Relaxed structures: Fm-3m KCl(100) on I-42d CuAlS2(110)

6 cells of KCl(100) on 3 of CuAlS2(110), with [001] along [1-11]; the film is strained by +2.9% and −2.7% in the plane and +0.3% along its normal. The learned potential PET-MAD placed the film on the substrate, for up to three pairs of terminations. DFT then relaxed up to 6 Å on each side of the interface, with the rest of the substrate held and the rest of the film rigid, and the same atoms of each slab alone.

The interface (30 Al, 36 Cl, 30 Cu, 36 K and 60 S atoms), relaxed in r2SCAN+rVV10:
192
Lattice="6.4192 0 0 0.1767 18.2177 0 0 0 50.4" pbc="T T F"
S 5.421 5.329 7.185
S 3.34 11.401 7.185
S 1.259 17.474 7.185
S 3.221 2.352 7.558
S 1.14 8.424 7.558
S 5.478 14.497 7.558
Cu 2.865 0.174 8.096
Al 5.089 3.421 8.107
Cu 0.784 6.247 8.096
Al 3.008 9.493 8.107
Cu 5.122 12.319 8.096
Al 0.927 15.566 8.107
Cu 4.534 5.835 9.206
Cu 2.453 11.908 9.206
Cu 0.372 17.98 9.206
S 0.036 2.184 9.366
Al 2.129 3.019 9.387
S 4.375 8.257 9.366
Al 6.468 9.092 9.387
S 2.294 14.329 9.366
Al 4.387 15.164 9.387
S 2.254 5.283 9.458
S 0.174 11.355 9.458
S 4.512 17.428 9.458
Cu 5.379 3.022 11.212
Cu 3.298 9.095 11.212
Cu 1.218 15.167 11.212
Al 3.233 0.011 11.253
S 3.211 2.269 11.253
S 5.436 5.323 11.282
Al 1.153 6.083 11.253
S 1.13 8.342 11.253
S 3.356 11.396 11.282
Al 5.491 12.156 11.253
S 5.468 14.414 11.253
S 1.275 17.468 11.282
Al 0 0 13.125
Cu 2.169 3.036 13.125
S 2.205 5.334 13.101
Al 4.338 6.073 13.125
Cu 0.088 9.109 13.125
S 0.125 11.406 13.101
Al 2.257 12.145 13.125
Cu 4.427 15.181 13.125
S 4.463 17.479 13.101
S 6.427 2.257 13.15
S 4.346 8.33 13.15
S 2.265 14.402 13.15
Cu 3.21 0 14.991
S 3.246 2.297 15.016
Al 5.379 3.036 14.991
S 5.387 5.293 14.967
Cu 1.129 6.073 14.991
S 1.165 8.37 15.016
Al 3.298 9.109 14.991
S 3.306 11.366 14.967
Cu 5.467 12.145 14.991
S 5.503 14.442 15.016
Al 1.217 15.181 14.991
S 1.225 17.439 14.967
S 0.036 2.297 16.832
S 4.375 8.37 16.832
S 2.294 14.442 16.832
Cu 0 0 16.857
Al 2.169 3.036 16.857
S 2.177 5.293 16.881
Cu 4.338 6.073 16.857
Al 0.088 9.109 16.857
S 6.515 11.366 16.881
Cu 2.257 12.145 16.857
Al 4.427 15.181 16.857
S 4.434 17.439 16.881
Al 3.21 0 18.723
S 3.217 2.257 18.698
Cu 5.379 3.036 18.723
S 5.415 5.334 18.747
Al 1.129 6.073 18.723
S 1.137 8.33 18.698
Cu 3.298 9.109 18.723
S 3.334 11.406 18.747
Al 5.467 12.145 18.723
S 5.475 14.402 18.698
Cu 1.217 15.181 18.723
S 1.253 17.479 18.747
Al 0.01 0.035 20.571
S 6.403 2.28 20.621
Cu 2.181 3.004 20.638
S 2.216 5.314 20.562
Al 4.344 6.077 20.589
S 4.366 8.336 20.614
Cu 0.125 9.08 20.635
S 0.154 11.387 20.552
Al 2.285 12.124 20.599
S 2.249 14.397 20.583
Cu 4.399 15.185 20.609
S 4.47 17.489 20.579
S 5.445 5.295 22.4
S 3.423 11.357 22.398
S 5.491 14.335 22.438
Al 1.147 15.168 22.407
S 1.247 17.435 22.401
Al 5.3 3.043 22.461
Cu 1.245 6.043 22.518
S 1.224 8.365 22.528
Al 3.364 9.089 22.505
S 3.191 2.207 22.567
Cu 5.663 12 22.556
Cu 3.516 18.049 22.637
Al 4.048 15.574 23.567
Cu 1.899 12.276 23.719
Cu 6.015 0.116 23.813
Cu 4.016 6.204 23.86
S 2.232 14.483 24.236
S 6.33 2.303 24.309
Al 2.016 3.133 24.288
S 4.456 8.381 24.346
Al 0.141 9.264 24.295
S 2.104 5.303 24.478
S 6.482 11.442 24.579
S 4.384 17.405 24.659
Cl 1.111 8.545 26.257
Cl 2.499 2.391 26.412
K 2.276 17.543 27.246
K 5.415 2.518 27.334
K 1.794 5.605 27.426
K 1.609 11.699 27.364
K 4.644 8.605 27.455
K 5.166 14.668 27.539
Cl 5.023 5.561 27.693
Cl 4.749 11.579 27.794
Cl 1.944 14.635 27.783
Cl 5.574 17.77 27.821
Cl 5.129 2.543 30.643
Cl 1.831 5.561 30.613
K 5.04 5.548 30.699
Cl 4.963 8.571 30.662
Cl 1.763 11.563 30.69
K 4.987 11.655 30.736
K 1.939 14.667 30.732
K 5.298 17.686 30.745
Cl 2.109 17.752 30.681
K 1.92 2.504 30.753
K 1.751 8.597 30.795
Cl 5.149 14.666 30.759
Cl 1.813 2.518 33.83
K 5.022 2.518 33.83
K 1.842 5.555 33.83
Cl 5.052 5.555 33.83
Cl 1.872 8.591 33.83
K 5.081 8.591 33.83
K 1.901 11.627 33.83
Cl 5.111 11.627 33.83
Cl 1.931 14.663 33.83
K 5.14 14.663 33.83
K 1.96 17.7 33.83
Cl 5.169 17.7 33.83
K 1.813 2.518 36.959
Cl 5.022 2.518 36.959
Cl 1.842 5.555 36.959
K 5.052 5.555 36.959
K 1.872 8.591 36.959
Cl 5.081 8.591 36.959
Cl 1.901 11.627 36.959
K 5.111 11.627 36.959
K 1.931 14.663 36.959
Cl 5.14 14.663 36.959
Cl 1.96 17.7 36.959
K 5.169 17.7 36.959
Cl 1.807 2.519 40.088
K 5.035 2.526 40.09
K 1.855 5.563 40.09
Cl 5.046 5.555 40.088
Cl 1.866 8.591 40.088
K 5.094 8.599 40.09
K 1.914 11.635 40.09
Cl 5.105 11.628 40.088
Cl 1.925 14.664 40.088
K 5.153 14.672 40.09
K 1.973 17.708 40.09
Cl 5.164 17.7 40.088
K 1.815 2.519 43.195
Cl 5.024 2.518 43.212
Cl 1.844 5.554 43.212
K 5.054 5.556 43.195
K 1.874 8.592 43.195
Cl 5.083 8.59 43.212
Cl 1.903 11.626 43.212
K 5.113 11.628 43.195
K 1.933 14.664 43.195
Cl 5.142 14.663 43.212
Cl 1.962 17.699 43.212
K 5.172 17.701 43.195

The strained slab of Fm-3m KCl(100) alone (36 Cl and 36 K atoms), relaxed in r2SCAN+rVV10:
72
Lattice="6.4192 0 0 0.1767 18.2177 0 0 0 28.8" pbc="T T F"
Cl 1.812 2.528 6.588
K 5.028 2.525 6.616
K 1.849 5.57 6.615
Cl 5.058 5.567 6.587
Cl 1.878 8.604 6.589
K 5.088 8.602 6.618
K 1.913 11.64 6.616
Cl 5.123 11.639 6.586
Cl 1.939 14.674 6.591
K 5.151 14.669 6.62
K 1.967 17.709 6.619
Cl 5.174 17.708 6.593
K 1.817 2.523 9.704
Cl 5.022 2.522 9.71
Cl 1.841 5.56 9.708
K 5.055 5.557 9.704
K 1.878 8.597 9.701
Cl 5.083 8.595 9.712
Cl 1.908 11.634 9.706
K 5.12 11.629 9.704
K 1.947 14.67 9.706
Cl 5.144 14.667 9.711
Cl 1.96 17.708 9.708
K 5.168 17.702 9.707
Cl 1.814 2.518 12.832
K 5.023 2.518 12.832
K 1.843 5.554 12.832
Cl 5.053 5.554 12.832
Cl 1.873 8.59 12.832
K 5.082 8.59 12.832
K 1.902 11.626 12.832
Cl 5.112 11.626 12.832
Cl 1.932 14.663 12.832
K 5.141 14.663 12.832
K 1.961 17.699 12.832
Cl 5.171 17.699 12.832
K 1.814 2.518 15.961
Cl 5.023 2.518 15.961
Cl 1.843 5.554 15.961
K 5.053 5.554 15.961
K 1.873 8.59 15.961
Cl 5.082 8.59 15.961
Cl 1.902 11.626 15.961
K 5.112 11.626 15.961
K 1.932 14.663 15.961
Cl 5.141 14.663 15.961
Cl 1.961 17.699 15.961
K 5.171 17.699 15.961
Cl 1.808 2.518 19.089
K 5.036 2.526 19.091
K 1.856 5.562 19.091
Cl 5.047 5.554 19.089
Cl 1.867 8.591 19.089
K 5.095 8.598 19.091
K 1.915 11.634 19.091
Cl 5.106 11.627 19.089
Cl 1.926 14.663 19.089
K 5.154 14.671 19.091
K 1.974 17.707 19.091
Cl 5.165 17.7 19.089
K 1.816 2.518 22.196
Cl 5.025 2.517 22.214
Cl 1.845 5.553 22.214
K 5.056 5.555 22.196
K 1.875 8.591 22.196
Cl 5.084 8.589 22.214
Cl 1.904 11.626 22.214
K 5.114 11.627 22.196
K 1.934 14.664 22.196
Cl 5.143 14.662 22.214
Cl 1.963 17.698 22.214
K 5.173 17.7 22.196
